Relaxed structures from a DFT study of interstitial Cu at the coherent twin boundary on (111) in ZnTe (F-43m)

They can include metastable forms and reference structures, such as a clean host or a free molecule. Learned potentials proposed many of the starting structures, and made any amorphous part.

A guest at one site (CuTe120Zn120, charge +1), relaxed in r2SCAN:
241
Lattice="12.9704 -7.4884 0 0 14.9769 0 0 0 35.3345" pbc="T T T"
Te 6.485 -3.744 2.621
Te 10.808 -3.743 2.623
Te 0 0 2.622
Te 4.324 0 2.622
Te 8.647 0.001 2.621
Te 2.162 3.745 2.622
Te 6.486 3.745 2.623
Te 10.809 3.744 2.621
Te 0 7.488 2.621
Te 4.324 7.488 2.621
Te 8.647 7.489 2.621
Te 2.162 11.232 2.623
Zn 8.646 -4.992 3.494
Zn 2.162 -1.248 3.492
Zn 6.486 -1.248 3.492
Zn 10.808 -1.247 3.494
Zn 0 2.497 3.492
Zn 4.324 2.497 3.492
Zn 8.648 2.497 3.494
Zn 2.162 6.241 3.492
Zn 6.486 6.242 3.494
Zn 10.808 6.24 3.492
Zn 0 9.984 3.494
Zn 4.324 9.984 3.494
Te 8.644 -4.992 6.149
Te 12.968 -4.991 6.148
Te 6.487 -1.249 6.147
Te 10.807 -1.246 6.149
Te 4.326 2.497 6.148
Te 8.65 2.497 6.149
Te 2.162 6.242 6.147
Te 6.487 6.243 6.149
Te 10.807 6.24 6.147
Te -0.001 9.982 6.149
Te 4.325 9.982 6.149
Te 2.162 13.727 6.148
Zn 4.326 -2.498 7.017
Zn 8.648 -2.496 7.025
Zn 2.162 1.248 7.009
Zn 6.489 1.248 7.018
Zn 10.809 1.248 7.033
Zn -0.001 4.996 7.017
Zn 4.325 4.996 7.018
Zn 8.646 4.992 7.025
Zn 12.968 4.99 7.018
Zn 2.162 8.738 7.025
Zn 6.485 8.737 7.033
Zn 10.805 8.736 7.017
Te 8.646 -2.495 9.694
Te 12.967 -2.488 9.687
Te 2.162 1.248 9.688
Te 6.494 1.247 9.687
Te 10.809 1.248 9.703
Te 4.326 5 9.687
Te 8.648 4.993 9.694
Te 12.965 4.986 9.687
Te 2.162 8.735 9.694
Te 6.485 8.737 9.703
Te 10.8 8.735 9.687
Te 4.329 12.474 9.687
Zn 12.962 -4.987 10.524
Zn 4.332 2.501 10.524
Zn 2.162 13.719 10.524
Zn 8.645 -4.987 10.576
Zn 6.483 -1.247 10.565
Zn 10.803 -1.25 10.576
Zn 8.648 2.502 10.576
Zn 2.162 6.238 10.565
Zn 6.491 6.239 10.576
Zn 10.81 6.241 10.565
Zn 0.004 9.98 10.576
Zn 4.319 9.98 10.576
Te 12.913 -4.959 13.205
Te 6.501 -1.257 13.22
Te 10.81 -1.242 13.233
Te 4.381 2.529 13.205
Te 8.652 2.493 13.233
Te 12.965 2.494 13.233
Te 6.484 6.246 13.233
Te 10.794 6.232 13.22
Te 2.162 6.258 13.22
Te 4.329 9.983 13.233
Te 8.643 9.981 13.233
Te 2.162 13.663 13.204
Cu 2.162 1.248 13.585
Zn 4.386 -0.036 14.149
Zn 8.648 0.003 14.138
Zn 12.967 0 14.138
Zn 10.811 3.742 14.138
Zn 2.162 3.817 14.149
Zn 4.327 7.488 14.138
Zn 8.646 7.491 14.138
Zn 12.908 7.452 14.149
Zn 6.483 11.23 14.138
Zn 10.703 -3.683 14.213
Zn 6.591 3.805 14.213
Zn 2.162 11.111 14.213
Te 6.489 -3.746 16.776
Te 10.809 -3.744 16.817
Te 4.327 -0.002 16.779
Te 8.65 -0.002 16.776
Te 2.162 3.748 16.779
Te 6.486 3.744 16.817
Te 10.805 3.743 16.776
Te 0.001 7.493 16.776
Te 4.323 7.493 16.776
Te 8.644 7.486 16.776
Te 12.967 7.487 16.779
Te 2.162 11.233 16.817
Zn 4.339 -2.5 17.68
Zn 8.637 -2.49 17.685
Zn 2.162 1.248 17.669
Zn 6.496 1.236 17.68
Zn 10.809 1.248 17.672
Zn 0.005 5.008 17.68
Zn 4.319 5.008 17.68
Zn 8.658 4.998 17.685
Zn 12.955 4.989 17.68
Zn 2.162 8.725 17.685
Zn 6.485 8.737 17.672
Zn 10.798 8.725 17.68
Te 4.326 -2.495 20.313
Te 8.645 -2.495 20.317
Te 2.162 1.248 20.303
Te 6.486 1.246 20.313
Te 10.809 1.248 20.308
Te 0.002 4.994 20.313
Te 4.322 4.994 20.313
Te 8.649 4.994 20.317
Te 12.968 4.994 20.313
Te 2.162 8.735 20.317
Te 6.485 8.737 20.308
Te 10.809 8.734 20.313
Zn 2.162 -1.248 21.197
Zn 6.485 -1.248 21.207
Zn 10.809 -1.246 21.199
Zn 0 2.496 21.197
Zn 4.324 2.496 21.197
Zn 8.649 2.495 21.199
Zn 12.969 2.496 21.199
Zn 2.162 6.241 21.207
Zn 6.485 6.242 21.199
Zn 10.809 6.241 21.207
Zn 4.325 9.984 21.199
Zn 8.646 9.984 21.199
Te 8.647 -4.993 23.836
Te 2.162 -1.247 23.834
Te 6.485 -1.248 23.841
Te 10.809 -1.247 23.836
Te 0.001 2.496 23.834
Te 4.323 2.496 23.834
Te 8.647 2.496 23.836
Te 2.162 6.241 23.841
Te 6.485 6.241 23.836
Te 10.809 6.241 23.841
Te 0 9.985 23.836
Te 4.324 9.985 23.836
Zn 6.486 -3.745 24.728
Zn 10.809 -3.744 24.725
Zn 0.001 0.001 24.727
Zn 4.323 0.001 24.727
Zn 8.648 0 24.728
Zn 2.162 3.743 24.727
Zn 6.485 3.744 24.725
Zn 10.808 3.744 24.728
Zn 0 7.49 24.728
Zn 4.324 7.49 24.728
Zn 8.646 7.489 24.728
Zn 2.162 11.234 24.725
Te 6.486 -3.744 27.377
Te 10.809 -3.744 27.375
Te 0.001 0.001 27.377
Te 4.323 0.001 27.377
Te 8.648 0 27.377
Te 2.162 3.744 27.377
Te 6.485 3.745 27.375
Te 10.809 3.744 27.377
Te 0 7.489 27.377
Te 4.324 7.489 27.377
Te 8.647 7.489 27.377
Te 2.162 11.234 27.375
Zn 8.648 -4.992 28.263
Zn 2.162 -1.248 28.263
Zn 6.485 -1.247 28.262
Zn 10.809 -1.248 28.263
Zn 0 2.497 28.263
Zn 4.324 2.497 28.263
Zn 8.647 2.497 28.263
Zn 2.162 6.241 28.262
Zn 6.485 6.24 28.263
Zn 10.809 6.241 28.262
Zn 0.001 9.986 28.263
Zn 4.323 9.986 28.263
Te 8.647 -4.992 30.905
Te 2.162 -1.248 30.905
Te 6.485 -1.248 30.905
Te 10.809 -1.248 30.905
Te 0 2.497 30.905
Te 4.324 2.497 30.905
Te 8.647 2.497 30.905
Te 2.162 6.241 30.905
Te 6.485 6.241 30.905
Te 10.809 6.241 30.905
Te 0 9.985 30.905
Te 4.323 9.985 30.905
Zn 10.809 -6.24 31.783
Zn 4.324 -2.496 31.783
Zn 8.647 -2.496 31.783
Zn 2.162 1.249 31.782
Zn 6.485 1.249 31.783
Zn 10.809 1.249 31.782
Zn 0 4.993 31.783
Zn 4.324 4.993 31.783
Zn 8.647 4.993 31.783
Zn 2.162 8.737 31.783
Zn 6.485 8.737 31.782
Zn 0 12.481 31.783
Te 10.809 -6.24 34.431
Te 4.323 -2.496 34.431
Te 8.647 -2.496 34.43
Te 2.162 1.248 34.43
Te 6.485 1.249 34.431
Te 10.809 1.248 34.429
Te 0 4.992 34.431
Te 4.324 4.992 34.431
Te 8.647 4.993 34.43
Te 2.162 8.737 34.43
Te 6.485 8.737 34.429
Te 0 12.481 34.431
Zn 6.485 -3.744 35.305
Zn 10.808 -3.744 35.306
Zn 0 0 35.305
Zn 4.324 0 35.305
Zn 8.647 0.001 35.305
Zn 2.162 3.745 35.305
Zn 6.486 3.745 35.306
Zn 10.809 3.744 35.305
Zn 0 7.489 35.305
Zn 4.324 7.489 35.305
Zn 8.647 7.489 35.305
Zn 2.162 11.233 35.306

A guest at one site (CuTe120Zn120, charge +1), relaxed in r2SCAN:
241
Lattice="12.9704 -7.4884 0 0 14.9769 0 0 0 35.3345" pbc="T T T"
Te 10.793 -3.735 2.613
Te 4.38 -0.032 2.597
Te 8.651 0.005 2.626
Te 12.965 0.002 2.626
Te 10.81 3.739 2.626
Te 2.162 3.81 2.597
Te 6.501 3.754 2.613
Te 4.329 7.491 2.626
Te 8.643 7.493 2.626
Te 12.915 7.457 2.597
Te 2.162 11.215 2.613
Te 6.484 11.228 2.626
Cu 2.162 1.249 2.994
Zn 12.907 -4.955 3.542
Zn 10.811 -1.245 3.531
Zn 4.387 2.533 3.542
Zn 8.649 2.494 3.531
Zn 12.967 2.497 3.531
Zn 6.484 6.244 3.531
Zn 4.327 9.985 3.531
Zn 8.645 9.982 3.531
Zn 2.162 13.656 3.542
Zn 6.59 -1.307 3.604
Zn 10.705 6.181 3.604
Zn 2.162 6.361 3.604
Te 8.644 -4.989 6.168
Te 12.967 -4.99 6.172
Te 6.486 -1.247 6.208
Te 10.805 -1.246 6.168
Te 4.327 2.499 6.172
Te 8.651 2.499 6.168
Te 2.162 6.241 6.208
Te 6.489 6.243 6.168
Te 10.809 6.241 6.208
Te 0.001 9.981 6.168
Te 4.323 9.981 6.168
Te 2.162 13.726 6.172
Zn 10.798 -6.228 7.077
Zn 8.657 -2.501 7.082
Zn 12.955 -2.491 7.077
Zn 2.162 1.249 7.067
Zn 10.809 1.249 7.071
Zn 6.497 1.26 7.077
Zn 4.339 4.997 7.077
Zn 8.637 4.987 7.082
Zn 2.162 8.749 7.083
Zn 6.486 8.737 7.071
Zn 0.004 12.466 7.077
Zn 4.32 12.466 7.077
Te 10.809 -6.238 9.719
Te 4.323 -2.496 9.719
Te 8.65 -2.497 9.723
Te 2.162 1.249 9.71
Te 10.809 1.249 9.716
Te 6.486 1.25 9.719
Te -0.001 4.993 9.719
Te 4.325 4.993 9.719
Te 8.645 4.992 9.723
Te 2.162 8.74 9.723
Te 6.485 8.737 9.716
Te 0.001 12.48 9.719
Zn 2.162 -1.247 10.61
Zn 6.486 -1.248 10.609
Zn 10.809 -1.245 10.614
Zn 0.001 2.497 10.61
Zn 4.323 2.497 10.61
Zn 8.649 2.495 10.614
Zn 12.968 2.496 10.614
Zn 2.162 6.242 10.609
Zn 6.485 6.243 10.614
Zn 10.808 6.241 10.609
Zn 4.326 9.985 10.614
Zn 8.645 9.984 10.614
Te 8.647 -4.992 13.248
Te 2.162 -1.246 13.245
Te 6.485 -1.247 13.245
Te 10.81 -1.247 13.248
Te 0.001 2.496 13.245
Te 4.323 2.496 13.245
Te 8.647 2.496 13.248
Te 2.162 6.241 13.245
Te 6.485 6.242 13.248
Te 10.809 6.241 13.245
Te 0 9.986 13.248
Te 4.324 9.986 13.248
Zn 6.486 -3.743 14.132
Zn 10.809 -3.744 14.13
Zn 0 0.001 14.131
Zn 4.324 0.001 14.131
Zn 8.647 0 14.132
Zn 2.162 3.745 14.131
Zn 6.485 3.745 14.13
Zn 10.808 3.746 14.132
Zn 0.001 7.489 14.132
Zn 4.323 7.489 14.132
Zn 8.647 7.489 14.132
Zn 2.162 11.234 14.13
Te 6.486 -3.743 16.772
Te 10.809 -3.744 16.771
Te 0 0.001 16.771
Te 4.324 0.001 16.771
Te 8.647 0.001 16.772
Te 2.162 3.745 16.771
Te 6.485 3.745 16.771
Te 10.809 3.745 16.772
Te 0.001 7.489 16.772
Te 4.323 7.489 16.772
Te 8.647 7.489 16.772
Te 2.162 11.234 16.771
Zn 10.809 -6.24 17.653
Zn 4.324 -2.495 17.653
Zn 8.648 -2.496 17.653
Zn 2.162 1.249 17.653
Zn 6.485 1.249 17.653
Zn 10.809 1.249 17.653
Zn 0 4.993 17.653
Zn 4.324 4.993 17.653
Zn 8.647 4.993 17.653
Zn 2.162 8.738 17.653
Zn 6.485 8.737 17.653
Zn 0 12.482 17.653
Te 10.809 -6.24 20.297
Te 4.324 -2.495 20.297
Te 8.647 -2.495 20.297
Te 2.162 1.249 20.297
Te 6.485 1.249 20.297
Te 10.809 1.249 20.297
Te 0 4.993 20.297
Te 4.324 4.993 20.297
Te 8.647 4.993 20.297
Te 2.162 8.738 20.297
Te 6.485 8.737 20.297
Te 0 12.482 20.297
Zn 8.647 -4.992 21.175
Zn 2.162 -1.247 21.175
Zn 6.485 -1.247 21.175
Zn 10.809 -1.247 21.175
Zn 0 2.497 21.175
Zn 4.324 2.497 21.175
Zn 8.647 2.497 21.175
Zn 2.162 6.241 21.175
Zn 6.485 6.241 21.175
Zn 10.809 6.241 21.175
Zn 0 9.985 21.175
Zn 4.324 9.985 21.175
Te 8.647 -4.991 23.822
Te 2.162 -1.248 23.823
Te 6.485 -1.247 23.822
Te 10.809 -1.247 23.822
Te 0 2.497 23.823
Te 4.324 2.497 23.823
Te 8.647 2.497 23.822
Te 2.162 6.241 23.822
Te 6.485 6.241 23.822
Te 10.809 6.241 23.822
Te 0 9.985 23.822
Te 4.323 9.985 23.822
Zn 6.485 -3.744 24.702
Zn 10.808 -3.743 24.703
Zn 0 0.001 24.702
Zn 4.323 0.001 24.702
Zn 8.647 0.001 24.702
Zn 2.162 3.745 24.702
Zn 6.486 3.745 24.703
Zn 10.809 3.745 24.702
Zn 0 7.489 24.702
Zn 4.324 7.489 24.702
Zn 8.647 7.489 24.702
Zn 2.162 11.233 24.703
Te 6.485 -3.744 27.364
Te 10.808 -3.743 27.365
Te 0 0.001 27.364
Te 4.324 0.001 27.364
Te 8.647 0.001 27.364
Te 2.162 3.745 27.364
Te 6.486 3.746 27.365
Te 10.81 3.745 27.364
Te 0 7.489 27.364
Te 4.324 7.489 27.364
Te 8.647 7.49 27.364
Te 2.162 11.232 27.365
Zn 8.646 -4.991 28.24
Zn 2.162 -1.248 28.238
Zn 6.486 -1.248 28.239
Zn 10.808 -1.246 28.24
Zn 0 2.497 28.238
Zn 4.324 2.497 28.238
Zn 8.649 2.497 28.24
Zn 2.162 6.242 28.239
Zn 6.486 6.242 28.241
Zn 10.809 6.241 28.239
Zn 0 9.984 28.24
Zn 4.324 9.984 28.24
Te 8.644 -4.991 30.894
Te 12.968 -4.99 30.892
Te 6.486 -1.248 30.892
Te 10.807 -1.245 30.894
Te 4.326 2.498 30.892
Te 8.65 2.497 30.894
Te 2.162 6.242 30.892
Te 6.488 6.243 30.894
Te 10.808 6.241 30.892
Te -0.001 9.982 30.894
Te 4.325 9.982 30.894
Te 2.162 13.727 30.892
Zn 2.162 1.249 31.747
Zn 10.805 -6.24 31.757
Zn 4.326 -2.499 31.757
Zn 8.647 -2.495 31.764
Zn 12.969 -2.492 31.757
Zn 6.489 1.248 31.757
Zn 10.809 1.249 31.772
Zn 4.325 4.996 31.757
Zn 8.647 4.993 31.764
Zn 12.969 4.99 31.757
Zn 2.162 8.737 31.764
Zn 6.485 8.737 31.772
Te 8.648 -2.496 34.423
Te 12.965 -2.489 34.416
Te 2.162 1.249 34.415
Te 10.809 1.249 34.432
Te 6.494 1.25 34.416
Te 4.329 5 34.416
Te 8.646 4.992 34.423
Te 12.967 4.985 34.416
Te 2.162 8.738 34.423
Te 6.485 8.737 34.432
Te 10.8 8.738 34.416
Te 4.327 12.473 34.416
Zn 4.332 -0.004 35.248
Zn 2.162 3.754 35.249
Zn 12.963 7.485 35.248
Zn 6.491 -3.742 35.301
Zn 10.811 -3.744 35.289
Zn 8.649 -0.005 35.301
Zn 6.484 3.744 35.289
Zn 10.803 3.746 35.301
Zn 0.004 7.493 35.301
Zn 4.32 7.493 35.301
Zn 8.646 7.483 35.301
Zn 2.162 11.235 35.289

A guest at one site (CuTe120Zn120, charge +1), relaxed in r2SCAN:
241
Lattice="12.9704 -7.4884 0 0 14.9769 0 0 0 35.3345" pbc="T T T"
Te 6.485 -3.744 2.621
Te 10.806 -3.743 2.619
Te 4.325 -0.002 2.619
Te 8.645 0.002 2.621
Te 12.969 0.002 2.619
Te 2.162 3.745 2.616
Te 6.488 3.745 2.619
Te 10.809 3.744 2.621
Te 4.326 7.491 2.619
Te 8.65 7.49 2.621
Te 2.162 11.23 2.621
Te 0 14.975 2.619
Zn 8.646 -4.991 3.494
Zn 6.486 -1.249 3.494
Zn 10.807 -1.246 3.485
Zn -0.001 2.496 3.477
Zn 4.325 2.496 3.477
Zn 8.649 2.497 3.494
Zn 2.162 6.242 3.477
Zn 6.488 6.242 3.485
Zn 10.809 6.239 3.494
Zn -0.001 9.986 3.494
Zn 4.325 9.986 3.494
Zn 2.162 13.727 3.485
Te 12.965 -4.995 6.138
Te 10.802 -1.244 6.145
Te 4.329 2.493 6.138
Te 2.162 6.247 6.138
Te 6.492 6.245 6.145
Te 2.162 13.721 6.145
Te 8.645 -4.99 6.152
Te 6.485 -1.25 6.152
Te 8.649 2.498 6.152
Te 12.968 2.497 6.152
Te 10.809 6.238 6.152
Te 4.326 9.986 6.152
Zn 4.324 -2.496 7.032
Zn 8.647 -2.496 7.032
Zn 2.162 1.247 6.976
Zn 6.49 1.246 7.021
Zn 10.809 1.248 7.032
Zn -0.001 4.994 6.975
Zn 4.325 4.994 6.976
Zn 8.647 4.993 7.032
Zn 2.162 8.742 7.021
Zn 6.486 8.737 7.032
Zn 10.804 8.734 7.021
Zn 0.001 12.481 7.032
Te 4.33 -2.498 9.701
Te 8.642 -2.5 9.701
Te 12.916 -2.464 9.665
Te 2.162 1.185 9.665
Te 6.501 1.239 9.689
Te 10.81 1.255 9.701
Te 4.378 5.024 9.666
Te 8.652 4.988 9.701
Te 12.964 4.99 9.701
Te 6.484 8.743 9.701
Te 10.793 8.728 9.689
Te 2.162 8.754 9.689
Cu 2.162 3.744 10.062
Zn 8.646 -4.99 10.611
Zn 12.908 -5.028 10.62
Zn 6.484 -1.25 10.611
Zn 4.386 2.46 10.62
Zn 8.648 2.499 10.611
Zn 12.968 2.496 10.611
Zn 10.81 6.238 10.611
Zn 2.161 6.313 10.62
Zn 4.326 9.985 10.611
Zn 10.703 -1.187 10.68
Zn 6.591 6.302 10.68
Zn 2.162 13.607 10.68
Te 12.967 -4.994 13.249
Te 6.489 -1.249 13.246
Te 4.327 2.495 13.248
Te 8.651 2.494 13.246
Te 2.162 6.244 13.249
Te 10.805 6.239 13.246
Te 0.001 9.989 13.246
Te 4.323 9.989 13.246
Te 8.643 9.982 13.246
Te 2.162 -1.247 13.284
Te 10.81 -1.248 13.284
Te 6.484 6.24 13.284
Zn 10.798 -3.756 14.149
Zn 6.485 -3.744 14.143
Zn 4.339 -0.003 14.149
Zn 2.162 3.745 14.138
Zn 6.496 3.733 14.148
Zn 10.809 3.744 14.143
Zn 0.005 7.504 14.149
Zn 4.319 7.504 14.148
Zn 12.955 7.485 14.148
Zn 8.638 0.005 14.154
Zn 8.656 7.494 14.154
Zn 2.162 11.223 14.154
Te 12.968 -7.487 16.782
Te 6.485 -3.744 16.778
Te 10.809 -3.746 16.782
Te 4.326 0.002 16.782
Te 8.646 0.001 16.786
Te 2.162 3.745 16.772
Te 6.485 3.742 16.782
Te 10.809 3.745 16.778
Te 0.002 7.49 16.782
Te 4.321 7.49 16.782
Te 8.648 7.49 16.786
Te 2.162 11.232 16.786
Zn 10.808 -6.24 17.676
Zn 4.325 -2.496 17.669
Zn 8.646 -2.497 17.669
Zn 2.162 1.248 17.666
Zn 6.486 1.248 17.676
Zn 10.809 1.25 17.669
Zn 0 4.993 17.666
Zn 4.323 4.993 17.666
Zn 8.648 4.991 17.669
Zn 12.969 4.992 17.669
Zn 2.162 8.737 17.676
Zn 6.485 8.738 17.669
Te 10.809 -6.24 20.311
Te 4.324 -2.495 20.307
Te 8.647 -2.496 20.307
Te 2.162 1.249 20.304
Te 6.485 1.249 20.311
Te 10.809 1.249 20.306
Te 0.001 4.992 20.304
Te 4.323 4.992 20.304
Te 8.647 4.992 20.307
Te 2.162 8.737 20.311
Te 6.485 8.737 20.306
Te 0 12.482 20.307
Zn 8.646 -4.992 21.193
Zn 2.162 -1.247 21.19
Zn 6.486 -1.249 21.193
Zn 10.809 -1.248 21.19
Zn 0.001 2.497 21.192
Zn 4.323 2.497 21.192
Zn 8.648 2.497 21.193
Zn 2.162 6.24 21.192
Zn 6.485 6.24 21.19
Zn 10.808 6.24 21.193
Zn -0.001 9.986 21.193
Zn 4.324 9.986 21.193
Te 8.647 -4.992 23.833
Te 2.162 -1.247 23.831
Te 6.486 -1.248 23.832
Te 10.809 -1.248 23.831
Te 0.001 2.497 23.832
Te 4.323 2.497 23.832
Te 8.647 2.497 23.833
Te 2.162 6.24 23.832
Te 6.485 6.241 23.831
Te 10.809 6.24 23.833
Te 0 9.985 23.833
Te 4.324 9.985 23.833
Zn 6.485 -3.744 24.72
Zn 10.809 -3.744 24.718
Zn 0 0 24.718
Zn 4.324 0 24.718
Zn 8.648 0 24.719
Zn 2.162 3.745 24.72
Zn 6.485 3.745 24.718
Zn 10.809 3.745 24.72
Zn 0 7.489 24.718
Zn 4.323 7.489 24.718
Zn 8.646 7.489 24.719
Zn 2.162 11.234 24.719
Te 6.486 -3.744 27.373
Te 10.809 -3.744 27.372
Te 0 0 27.372
Te 4.324 0 27.372
Te 8.647 0 27.372
Te 2.162 3.745 27.373
Te 6.485 3.745 27.372
Te 10.809 3.745 27.373
Te 0 7.489 27.372
Te 4.324 7.489 27.372
Te 8.647 7.489 27.372
Te 2.162 11.233 27.372
Zn 8.648 -4.992 28.255
Zn 2.162 -1.248 28.255
Zn 6.486 -1.247 28.255
Zn 10.809 -1.248 28.255
Zn 0 2.497 28.255
Zn 4.324 2.497 28.255
Zn 8.647 2.497 28.255
Zn 2.162 6.241 28.255
Zn 6.486 6.241 28.255
Zn 10.809 6.241 28.255
Zn 0.001 9.985 28.255
Zn 4.324 9.985 28.255
Te 8.648 -4.992 30.901
Te 2.162 -1.248 30.901
Te 6.485 -1.248 30.901
Te 10.809 -1.248 30.901
Te 0 2.497 30.901
Te 4.324 2.497 30.901
Te 8.647 2.497 30.901
Te 2.162 6.241 30.901
Te 6.486 6.241 30.901
Te 10.809 6.241 30.901
Te 0 9.985 30.901
Te 4.324 9.985 30.901
Zn 10.809 -6.24 31.776
Zn 4.324 -2.496 31.776
Zn 8.647 -2.495 31.776
Zn 2.162 1.248 31.775
Zn 6.486 1.249 31.776
Zn 10.809 1.249 31.776
Zn 0 4.993 31.775
Zn 4.324 4.993 31.775
Zn 8.648 4.993 31.776
Zn 2.162 8.737 31.776
Zn 6.486 8.737 31.776
Zn 0 12.481 31.776
Te 10.809 -6.24 34.427
Te 4.324 -2.497 34.427
Te 8.646 -2.495 34.427
Te 2.162 1.248 34.427
Te 6.485 1.249 34.427
Te 10.808 1.249 34.427
Te 0 4.993 34.427
Te 4.325 4.993 34.427
Te 8.648 4.993 34.427
Te 2.162 8.736 34.427
Te 6.487 8.737 34.427
Te 0.001 12.48 34.427
Zn 6.486 -3.744 35.3
Zn 10.808 -3.744 35.298
Zn 0 -0.001 35.298
Zn 4.324 -0.001 35.298
Zn 8.646 0.001 35.3
Zn 2.162 3.745 35.295
Zn 6.487 3.745 35.298
Zn 10.809 3.745 35.3
Zn 0 7.49 35.298
Zn 4.325 7.49 35.298
Zn 8.648 7.489 35.3
Zn 2.162 11.232 35.3
